Relaxed surfaces of Hf26N35 (C2/m)

Miller indices refer to the conventional cell with roughly a = 22.2 Å, b = 3.2 Å, c = 23.1 Å, beta = 100.6°. A slab's termination, or an adsorbate's site, needn't be the most stable one. Unless it was free, the lattice is the bulk crystal's, which may come from another functional.

A (100) slab (26 Hf and 35 N atoms), relaxed in r2SCAN with the first 25 atoms held:
61
Lattice="3.2072 0 0 0 23.1429 0 0 0 26.4798" pbc="T T F"
Hf 0 16.049 11.902
Hf 0 9.242 12.007
N 1.604 10.63 12.132
N 1.604 14.672 12.102
Hf 0 6.103 12.162
N 1.604 17.668 12.216
Hf 0 19.215 12.19
N 1.604 20.77 12.186
N 1.604 0.632 12.255
N 1.604 4.706 12.415
N 1.604 7.661 12.361
Hf 0 22.404 12.452
Hf 1.604 11.108 14.132
Hf 1.604 1.32 14.244
Hf 1.604 14.333 14.226
N 0 15.847 14.234
N 0 12.651 14.283
N 0 18.873 14.33
N 0 9.415 14.389
N 0 23.1 14.447
N 0 2.983 14.543
N 0 6.178 14.494
Hf 1.604 17.51 14.533
Hf 1.604 4.497 14.551
Hf 1.604 7.722 14.645
N 1.604 11.341 7.676
Hf 0 12.576 7.677
N 1.604 14.291 7.745
N 1.604 17.282 7.807
N 1.604 20.224 7.896
Hf 0 15.836 7.956
Hf 0 18.951 8.079
Hf 1.604 10.712 9.711
N 0 12.548 9.767
Hf 1.604 20.932 9.811
N 0 15.458 9.922
N 0 9.52 10.008
N 0 2.4 10.13
Hf 1.604 13.978 10.134
N 0 19.517 10.06
N 0 22.55 10.138
N 0 5.349 10.243
Hf 1.604 1.02 10.254
Hf 1.604 4.125 10.431
N 1.604 14.021 16.293
Hf 0 19.482 16.29
Hf 0 22.627 16.422
N 1.604 11.152 16.478
Hf 0 12.813 16.452
N 1.604 18.249 16.469
N 1.604 21.233 16.541
N 1.604 1.101 16.556
N 1.604 8.184 16.643
N 1.604 4.127 16.678
Hf 0 9.647 16.801
Hf 0 2.71 16.896
Hf 1.604 4.643 18.67
Hf 1.604 7.757 18.66
N 0 3.339 18.84
N 0 9.078 18.763
N 0 6.213 18.855

A (100) slab (26 Hf and 35 N atoms), relaxed in r2SCAN:
61
Lattice="3.2072 0 0 0 23.1429 0 0 0 24.1824" pbc="T T F"
N 0 12.57 7.574
N 0 15.422 7.587
N 0 9.724 7.743
Hf 1.604 14.122 7.734
Hf 1.604 11.03 7.813
N 0 19.682 7.78
Hf 1.604 20.933 7.759
N 0 2.419 7.872
N 0 5.337 7.929
N 0 22.594 7.856
Hf 1.604 1.015 8.044
Hf 1.604 4.091 8.131
Hf 0 16.015 9.518
Hf 0 9.203 9.701
Hf 0 6.069 9.814
N 1.604 14.648 9.758
Hf 0 19.158 9.778
N 1.604 10.644 9.86
N 1.604 17.677 9.872
N 1.604 20.829 9.877
N 1.604 0.652 10.039
N 1.604 7.671 10.04
N 1.604 4.677 10.133
Hf 0 22.39 10.261
Hf 1.604 11.114 11.871
Hf 1.604 14.32 11.905
N 0 15.856 11.899
N 0 12.65 11.977
N 0 18.894 11.976
Hf 1.604 1.34 12.052
N 0 9.415 12.091
Hf 1.604 17.49 12.13
N 0 6.179 12.205
N 0 23.079 12.207
N 0 2.974 12.283
Hf 1.604 4.51 12.277
Hf 1.604 7.716 12.311
Hf 0 19.582 13.922
N 1.604 14.153 14.05
N 1.604 11.158 14.143
N 1.604 18.178 14.144
N 1.604 1.153 14.311
N 1.604 8.186 14.322
N 1.604 21.144 14.306
N 1.604 4.182 14.424
Hf 0 12.761 14.369
Hf 0 22.815 14.404
Hf 0 9.626 14.481
Hf 0 2.815 14.664
Hf 1.604 14.739 16.051
Hf 1.604 17.815 16.138
N 0 13.493 16.253
N 0 16.41 16.311
N 0 19.379 16.326
Hf 1.604 4.708 16.448
Hf 1.604 7.799 16.369
N 0 9.106 16.439
Hf 1.604 21.039 16.423
N 0 22.291 16.403
N 0 3.408 16.595
N 0 6.26 16.608

A (20-1) slab (26 Hf and 35 N atoms), relaxed in r2SCAN:
61
Lattice="3.2072 0 0 1.6036 23.6449 0 0 0 25.2016" pbc="T T F"
N 3.207 14.979 7.418
N 1.604 20.313 7.875
Hf 1.604 16.073 7.951
N 1.604 1.952 8.421
Hf 3.207 21.398 8.441
N 1.604 12.336 8.682
N 3.207 6.997 8.849
N 3.207 17.586 8.816
Hf 3.207 3.03 8.991
Hf 3.207 13.555 8.991
Hf 1.604 8.177 9.289
N 1.604 22.867 9.344
Hf 1.604 18.891 9.452
N 1.604 15.145 9.819
N 1.604 4.492 9.92
Hf 1.604 0.521 9.994
N 3.207 9.636 9.964
Hf 1.604 11.18 10.316
N 3.207 20.378 10.271
Hf 3.207 5.766 10.561
N 3.207 1.985 10.81
Hf 3.207 16.335 10.797
N 3.207 12.376 11.088
N 1.604 7.402 11.267
N 1.604 17.717 11.28
Hf 1.604 21.601 11.338
N 3.207 22.941 11.807
Hf 1.604 3.202 11.895
Hf 3.207 8.672 12.143
N 3.207 4.546 12.345
N 1.604 10.27 12.601
N 3.207 15.995 12.857
Hf 3.207 11.869 13.059
Hf 1.604 17.339 13.306
N 1.604 21.244 13.395
N 1.604 2.824 13.921
N 1.604 13.139 13.935
Hf 3.207 22.584 13.864
N 3.207 8.164 14.114
Hf 3.207 4.206 14.405
N 3.207 18.555 14.392
Hf 3.207 14.775 14.64
N 3.207 0.163 14.931
Hf 1.604 9.361 14.886
N 3.207 10.905 15.237
Hf 1.604 20.019 15.208
N 1.604 16.049 15.281
N 1.604 5.396 15.383
Hf 1.604 1.65 15.749
Hf 1.604 12.364 15.913
N 3.207 21.319 15.857
Hf 3.207 6.986 16.21
Hf 3.207 17.511 16.21
N 3.207 2.955 16.386
N 3.207 13.544 16.352
N 1.604 8.205 16.52
N 1.604 18.589 16.781
Hf 1.604 22.788 16.76
N 1.604 0.227 17.327
Hf 1.604 4.468 17.251
N 3.207 5.562 17.784

A (201) slab (52 Hf and 70 N atoms), relaxed in r2SCAN:
122
Lattice="3.2072 0 0 -1.6036 27.5447 0 0 0 34.3098" pbc="T T F"
N 0 5.656 7.35
N 1.604 0.24 7.666
Hf 1.604 4.821 8.122
Hf 1.604 26.711 8.343
N 0 3.187 8.788
N 0 25.048 8.793
N 1.604 19.24 8.902
Hf 1.604 1.7 9.107
Hf 1.604 23.836 9.507
Hf 0 18.187 9.581
N 0 0.451 9.944
N 1.604 16.458 9.995
N 0 22.294 9.994
N 0 10.875 10.067
N 1.604 5.292 10.168
Hf 1.604 20.701 10.35
Hf 1.604 9.704 10.577
Hf 0 15.278 10.676
Hf 0 4.075 10.912
N 1.604 13.617 11.192
N 0 19.504 11.15
N 0 8.216 11.26
N 1.604 2.524 11.356
N 1.604 24.293 11.476
Hf 0 12.202 11.608
Hf 1.604 6.689 11.702
Hf 0 1.097 11.951
Hf 0 23.061 12.221
N 0 5.508 12.501
N 1.604 10.573 12.483
N 0 15.753 12.62
N 1.604 21.533 12.587
N 0 27.234 12.659
Hf 1.604 25.672 13.069
Hf 0 20.103 13.232
Hf 0 9.107 13.433
Hf 1.604 14.539 13.42
N 0 13.024 13.711
N 1.604 7.662 13.845
N 1.604 18.699 13.844
N 0 24.46 13.784
N 0 1.687 14.073
Hf 0 17.148 14.281
Hf 0 6.106 14.563
Hf 1.604 11.659 14.627
Hf 1.604 0.518 14.8
N 1.604 15.914 14.945
N 0 10.347 15.046
N 1.604 4.75 15.173
N 1.604 26.456 15.228
N 0 20.697 15.304
Hf 0 3.109 15.612
Hf 0 25.032 15.87
Hf 1.604 19.446 16.068
N 0 17.95 16.348
N 1.604 1.954 16.351
N 1.604 12.205 16.541
N 1.604 23.631 16.524
N 0 6.697 16.653
Hf 0 22.017 16.897
Hf 1.604 16.364 17.05
Hf 0 11.18 17.26
Hf 1.604 5.527 17.413
N 1.604 20.848 17.657
N 0 3.914 17.785
N 0 15.34 17.769
N 1.604 9.594 17.962
N 0 25.591 17.959
Hf 0 8.099 18.242
Hf 1.604 2.513 18.439
Hf 1.604 24.436 18.698
N 1.604 6.847 19.005
N 0 1.088 19.081
N 0 22.795 19.136
N 1.604 17.198 19.264
N 0 11.631 19.365
Hf 0 27.026 19.51
Hf 0 15.886 19.683
Hf 1.604 21.439 19.746
Hf 1.604 10.397 20.028
N 1.604 25.857 20.237
N 1.604 3.084 20.526
N 0 8.846 20.466
N 0 19.883 20.465
N 1.604 14.521 20.599
Hf 0 13.006 20.89
Hf 1.604 18.438 20.877
Hf 1.604 7.442 21.078
Hf 0 1.873 21.241
N 1.604 0.311 21.651
N 0 6.012 21.722
N 1.604 11.792 21.69
N 0 16.972 21.827
N 1.604 22.037 21.809
Hf 1.604 4.484 22.089
Hf 1.604 26.448 22.359
Hf 0 20.856 22.608
Hf 1.604 15.343 22.702
N 0 3.252 22.834
N 0 25.021 22.953
N 0 13.928 23.117
N 1.604 19.329 23.05
N 1.604 8.041 23.16
Hf 1.604 23.47 23.398
Hf 1.604 12.266 23.633
Hf 0 17.84 23.733
Hf 0 6.844 23.96
N 0 22.252 24.142
N 1.604 16.67 24.242
N 1.604 5.251 24.316
N 0 11.086 24.315
N 1.604 27.094 24.366
Hf 1.604 9.358 24.729
Hf 0 3.709 24.803
Hf 0 25.845 25.203
N 0 8.305 25.408
N 1.604 2.496 25.517
N 1.604 24.358 25.522
Hf 0 0.834 25.967
Hf 0 22.724 26.188
N 0 27.305 26.644
N 1.604 21.889 26.959

A (40-1) slab (52 Hf and 70 N atoms), relaxed in r2SCAN with the first 78 atoms held:
122
Lattice="3.2072 0 0 1.6036 45.4537 0 0 0 30.811" pbc="T T F"
N 1.604 22.089 11.768
Hf 3.207 23.476 11.917
N 1.604 4.953 12.171
N 1.604 42.235 12.192
Hf 3.207 43.613 12.33
Hf 3.207 6.421 12.542
N 3.207 16.886 12.603
N 1.604 24.962 12.58
Hf 1.604 18.271 12.739
N 1.604 8.067 12.89
Hf 3.207 26.485 12.899
N 3.207 37.083 13.046
N 1.604 45.135 12.98
Hf 1.604 38.456 13.187
Hf 1.604 1.192 13.349
N 1.604 27.966 13.283
Hf 3.207 9.529 13.406
N 3.207 19.768 13.431
N 1.604 11.234 13.563
N 3.207 2.701 13.694
Hf 3.207 12.939 13.719
Hf 1.604 21.276 13.777
N 3.207 39.956 13.843
Hf 3.207 29.466 13.939
N 3.207 22.787 14.146
N 1.604 30.84 14.079
N 1.604 14.402 14.236
Hf 1.604 41.437 14.227
Hf 1.604 4.198 14.387
N 3.207 5.583 14.522
N 3.207 42.96 14.546
Hf 3.207 16.048 14.584
Hf 1.604 24.309 14.795
N 3.207 25.687 14.933
N 1.604 34.902 14.907
N 1.604 17.516 14.954
Hf 3.207 36.168 14.993
Hf 1.604 44.446 15.208
N 1.604 0.38 15.357
N 1.604 37.83 15.399
N 3.207 9.514 15.462
Hf 3.207 19.058 15.643
N 1.604 20.43 15.772
Hf 1.604 10.831 15.917
N 3.207 12.451 15.951
Hf 3.207 39.199 16.041
N 3.207 29.604 16.064
Hf 1.604 31.021 16.154
N 1.604 40.658 16.209
N 1.604 4.279 16.463
Hf 1.604 13.916 16.518
Hf 3.207 5.738 16.631
N 3.207 15.333 16.607
N 3.207 32.486 16.72
Hf 1.604 34.106 16.755
N 1.604 24.507 16.899
Hf 3.207 25.879 17.028
N 3.207 35.423 17.21
N 1.604 7.107 17.273
N 1.604 44.557 17.314
Hf 1.604 0.491 17.463
Hf 3.207 8.769 17.678
N 3.207 19.25 17.739
N 1.604 27.421 17.717
N 1.604 10.035 17.765
Hf 1.604 20.628 17.877
N 3.207 1.977 18.126
Hf 3.207 28.889 18.088
N 3.207 39.355 18.149
Hf 1.604 40.739 18.285
Hf 1.604 3.5 18.445
N 1.604 30.535 18.436
N 3.207 22.15 18.526
N 3.207 4.981 18.829
Hf 1.604 23.661 18.895
Hf 3.207 31.998 18.952
N 3.207 42.236 18.977
N 1.604 33.703 19.109
N 3.207 14.725 7.51
Hf 1.604 15.925 7.807
N 3.207 17.578 8.284
Hf 1.604 19.027 8.861
N 3.207 20.48 9.055
N 1.604 12.386 9.314
Hf 3.207 13.628 9.335
Hf 1.604 22.037 9.709
N 1.604 15.39 9.827
N 3.207 23.318 9.874
Hf 3.207 16.693 10.526
N 3.207 7.224 10.601
N 1.604 18.181 10.675
Hf 1.604 8.461 10.757
N 3.207 10.033 11.174
Hf 1.604 11.641 11.193
N 1.604 2.114 11.413
Hf 3.207 3.32 11.655
N 3.207 12.979 11.661
Hf 3.207 35.389 19.233
Hf 1.604 6.599 19.334
N 3.207 25.103 19.312
Hf 1.604 43.823 19.387
N 3.207 7.794 19.578
N 3.207 45.254 19.676
N 1.604 36.822 19.822
Hf 1.604 26.662 19.984
N 3.207 28.046 20.094
Hf 3.207 1.449 20.194
Hf 3.207 38.589 20.178
N 1.604 2.629 20.42
N 1.604 39.997 20.489
N 3.207 31.971 21.004
Hf 3.207 41.663 21.005
N 1.604 42.849 21.282
Hf 1.604 33.367 21.51
N 3.207 34.886 21.574
Hf 1.604 36.509 21.916
N 1.604 26.765 22.005
N 3.207 37.74 22.09
Hf 3.207 28.075 22.174
N 1.604 29.542 22.715
Hf 3.207 31.099 22.872
N 1.604 32.353 23.283
